Relaxed structures from a DFT study of a vacancy of Si next to interstitial Li in Si (Fd-3m)

They can include metastable forms and reference structures, such as a clean host or a free molecule. Learned potentials proposed many of the starting structures, and made any amorphous part.

A periodic cell (LiSi215, charge -2, net moment 1 μB), relaxed in HSE06:
216
Lattice="16.3327 0 0 0 0 16.3327 0 -16.3327 0" pbc="T T T"
Si 6.125 -15.654 0.677
Si 11.569 -15.652 0.676
Si 0.676 -15.642 0.678
Si 3.411 -12.92 0.68
Si 8.847 -12.922 0.681
Si 14.304 -12.937 0.678
Si 0.693 -10.203 0.68
Si 6.14 -10.167 0.692
Si 11.592 -10.23 0.69
Si 3.446 -7.474 0.692
Si 8.883 -7.46 0.705
Si 14.292 -7.488 0.677
Si 0.691 -4.766 0.681
Si 11.562 -4.785 0.659
Si 6.153 -4.732 0.706
Si 8.828 -2.052 0.659
Si 3.384 -2.022 0.69
Si 14.294 -2.044 0.676
Si 4.768 -14.288 2.041
Si 10.208 -14.29 2.038
Si 15.654 -14.292 2.04
Si 2.041 -11.572 2.048
Si 7.49 -11.553 2.042
Si 12.949 -11.586 2.036
Si 10.216 -8.86 1.993
Si 15.658 -8.846 2.041
Si 2.06 -6.124 2.042
Li 7.496 -6.118 2.047
Si 12.926 -6.128 2.038
Si 4.753 -3.397 1.993
Si 10.214 -3.4 2.014
Si 15.657 -3.405 2.039
Si 2.027 -0.664 2.036
Si 7.485 -0.688 2.038
Si 12.938 -0.675 2.036
Si 4.795 -8.818 2.094
Si 3.402 -15.651 3.4
Si 8.844 -15.654 3.396
Si 14.295 -15.651 3.4
Si 0.679 -12.934 3.4
Si 6.129 -12.922 3.4
Si 11.57 -12.928 3.401
Si 3.408 -10.205 3.389
Si 8.846 -10.182 3.398
Si 14.296 -10.211 3.4
Si 0.691 -7.485 3.4
Si 6.154 -7.459 3.434
Si 11.562 -7.507 3.38
Si 3.431 -4.767 3.399
Si 14.292 -4.769 3.396
Si 6.106 -2.052 3.38
Si 0.685 -2.043 3.401
Si 11.573 -2.041 3.385
Si 8.944 -4.669 3.497
Si 2.042 -14.292 4.763
Si 7.486 -14.289 4.76
Si 12.927 -14.295 4.76
Si 4.765 -11.564 4.764
Si 10.199 -11.56 4.752
Si 15.654 -11.571 4.763
Si 7.44 -8.86 4.768
Si 2.05 -8.849 4.764
Si 12.929 -8.846 4.756
Si 4.753 -6.173 4.768
Si 10.214 -6.152 4.767
Si 15.657 -6.127 4.76
Si 2.053 -3.414 4.752
Si 7.461 -3.399 4.767
Si 12.922 -3.412 4.754
Si 4.767 -0.684 4.756
Si 10.201 -0.691 4.754
Si 15.651 -0.686 4.76
Si 0.68 -15.656 6.122
Si 6.124 -15.652 6.121
Si 11.565 -15.661 6.117
Si 3.405 -12.929 6.122
Si 8.849 -12.928 6.122
Si 14.29 -12.933 6.121
Si 0.685 -10.208 6.122
Si 6.137 -10.23 6.144
Si 11.567 -10.208 6.119
Si 3.384 -7.476 6.144
Si 8.828 -7.507 6.114
Si 14.294 -7.49 6.121
Si 0.685 -4.765 6.122
Si 6.106 -4.785 6.114
Si 11.573 -4.781 6.125
Si 3.405 -2.046 6.119
Si 8.832 -2.041 6.125
Si 14.285 -2.048 6.117
Si 4.764 -14.29 7.485
Si 10.208 -14.295 7.479
Si 15.653 -14.293 7.483
Si 2.046 -11.568 7.486
Si 7.484 -11.586 7.501
Si 12.929 -11.57 7.481
Si 4.764 -8.85 7.48
Si 10.204 -8.846 7.482
Si 15.656 -8.849 7.486
Si 2.027 -6.129 7.501
Si 7.485 -6.128 7.478
Si 12.938 -6.13 7.49
Si 4.767 -3.409 7.482
Si 10.202 -3.412 7.474
Si 15.651 -3.406 7.479
Si 2.044 -0.684 7.481
Si 7.484 -0.675 7.49
Si 12.928 -0.686 7.48
Si 3.403 -15.654 8.844
Si 8.847 -15.651 8.847
Si 14.29 -15.656 8.843
Si 0.683 -12.93 8.845
Si 11.569 -12.933 8.842
Si 3.408 -10.206 8.848
Si 8.847 -10.211 8.848
Si 14.292 -10.21 8.844
Si 6.125 -7.488 8.845
Si 11.569 -7.49 8.847
Si 3.402 -4.766 8.848
Si 8.844 -4.769 8.845
Si 14.295 -4.766 8.847
Si 0.68 -2.044 8.842
Si 6.123 -2.044 8.847
Si 11.565 -2.048 8.837
Si 6.126 -12.937 8.857
Si 0.676 -7.488 8.857
Si 2.045 -14.29 10.208
Si 7.488 -14.292 10.206
Si 12.931 -14.293 10.205
Si 4.768 -11.565 10.213
Si 10.211 -11.571 10.207
Si 15.656 -11.568 10.208
Si 2.049 -8.845 10.213
Si 7.488 -8.846 10.21
Si 12.933 -8.849 10.208
Si 4.768 -6.125 10.21
Si 10.208 -6.127 10.209
Si 15.654 -6.126 10.206
Si 2.042 -3.402 10.207
Si 7.486 -3.405 10.209
Si 12.927 -3.406 10.203
Si 4.764 -0.68 10.208
Si 10.208 -0.686 10.203
Si 15.653 -0.682 10.205
Si 0.683 -15.653 11.568
Si 11.569 -15.656 11.565
Si 6.126 -15.642 11.561
Si 3.406 -12.927 11.572
Si 8.848 -12.934 11.564
Si 14.293 -12.93 11.568
Si 0.687 -10.207 11.572
Si 6.128 -10.203 11.578
Si 11.569 -10.208 11.57
Si 3.411 -7.485 11.578
Si 8.847 -7.485 11.576
Si 14.304 -7.488 11.561
Si 0.679 -4.765 11.564
Si 6.128 -4.766 11.576
Si 11.57 -4.765 11.57
Si 3.405 -2.044 11.57
Si 8.849 -2.043 11.57
Si 14.29 -2.044 11.565
Si 4.768 -14.285 12.934
Si 10.211 -14.292 12.927
Si 15.656 -14.29 12.93
Si 2.051 -11.562 12.936
Si 7.495 -11.572 12.926
Si 12.934 -11.568 12.931
Si 10.212 -8.849 12.935
Si 15.661 -8.845 12.934
Si 2.041 -6.118 12.926
Si 7.489 -6.124 12.945
Si 12.949 -6.129 12.912
Si 4.765 -3.401 12.935
Si 10.199 -3.414 12.939
Si 15.654 -3.402 12.927
Si 2.046 -0.68 12.931
Si 7.484 -0.664 12.912
Si 12.929 -0.684 12.929
Si 4.783 -8.83 12.951
Si 8.847 -15.651 14.287
Si 14.292 -15.654 14.288
Si 3.408 -15.65 14.293
Si 0.687 -12.927 14.291
Si 6.128 -12.92 14.296
Si 11.569 -12.929 14.29
Si 3.414 -10.199 14.299
Si 8.837 -10.205 14.293
Si 14.296 -10.206 14.293
Si 0.693 -7.485 14.296
Si 6.14 -7.473 14.331
Si 11.592 -7.476 14.268
Si 3.408 -4.777 14.293
Si 8.846 -4.767 14.316
Si 14.295 -4.766 14.287
Si 0.685 -2.044 14.29
Si 6.137 -2.022 14.269
Si 11.567 -2.046 14.29
Si 12.933 -14.29 15.649
Si 10.212 -11.564 15.65
Si 12.928 -8.85 15.649
Si 10.216 -6.173 15.638
Si 2.049 -3.401 15.65
Si 7.44 -3.398 15.638
Si 4.764 -0.685 15.649
Si 15.656 -0.68 15.649
Si 2.049 -14.285 15.653
Si 7.488 -14.288 15.653
Si 15.661 -11.565 15.653
Si 4.783 -11.547 15.668
Si 2.066 -8.83 15.668
Si 7.541 -8.818 15.68
Si 4.795 -6.072 15.68
Si 15.658 -6.125 15.653
Si 12.929 -3.409 15.652
Si 10.204 -0.684 15.652
